Relaxed point defects in Nb6C5 (C2/m)

Each is one defect in a periodic cell, named by the atoms that it adds and removes. Nearby atoms may have rearranged, and its site needn't be the most stable one. Unless it was free, the lattice is the bulk crystal's, which may come from another functional.

One interstitial Si atom (C30Nb36Si), relaxed in r2SCAN with the lattice free:
67
Lattice="0 9.558 0 8.2841 -4.779 -0.0102 3.6944 0 -10.3674" pbc="T T T"
C 3.722 -0.009 -10.365
C 3.719 3.231 -10.332
C 6.422 4.77 -10.347
C 3.719 6.31 -10.332
Nb 7.49 -0.009 -9.171
Nb 10.272 4.77 -9.164
Nb 10.078 -1.697 -9.111
Nb 4.566 1.704 -9.107
Nb 10.078 1.68 -9.111
Nb 7.32 3.073 -9.104
Nb 4.73 4.77 -9.138
Nb 7.32 6.468 -9.104
Nb 4.566 7.837 -9.107
C 11.061 -3.201 -7.82
C 8.3 -1.578 -7.798
C 8.3 1.561 -7.798
C 5.54 3.183 -7.776
C 11.061 3.183 -7.82
C 5.54 6.357 -7.776
Nb 9.28 -3.09 -6.492
Nb 6.523 -1.697 -6.485
Nb 6.523 1.68 -6.485
Nb 3.75 3.058 -6.479
Nb 9.28 3.073 -6.492
Nb 3.75 6.483 -6.479
Nb 3.586 -0.009 -6.448
Nb 9.11 -0.009 -6.425
Nb 6.328 4.77 -6.432
C 4.597 -1.548 -5.254
C 4.597 1.531 -5.254
C 7.388 -3.177 -5.222
C 10.139 -1.602 -5.221
C 1.894 -0.009 -5.239
C 7.373 -0.009 -5.221
C 10.139 1.585 -5.221
C 7.388 3.159 -5.222
C 4.594 4.77 -5.221
Nb 5.635 -0.009 -4.016
Nb 5.443 3.016 -3.951
Nb 2.857 4.77 -4.003
Nb 8.46 4.77 -4.026
Nb 5.443 6.525 -3.951
Nb 8.257 -1.671 -3.938
Nb 2.717 1.68 -3.937
Nb 8.257 1.654 -3.938
Nb 2.717 7.86 -3.937
C 6.453 -1.563 -2.614
C 6.453 1.546 -2.614
C 0.949 1.578 -2.61
C 3.673 3.184 -2.609
Si 6.453 4.77 -2.614
C 3.673 6.357 -2.609
C 0.949 7.963 -2.61
Nb 7.463 -3.033 -1.278
Nb 4.648 -1.671 -1.29
Nb 4.648 1.654 -1.29
Nb 7.463 3.016 -1.278
Nb 1.905 3.081 -1.282
Nb 1.905 6.459 -1.282
Nb 1.764 -0.009 -1.215
Nb 7.27 -0.009 -1.213
Nb 4.446 4.77 -1.203
C 5.518 -3.177 -0.007
C 5.533 -0.009 -0.008
C 2.767 1.585 -0.008
C 5.518 3.159 -0.007
C 2.767 7.956 -0.008
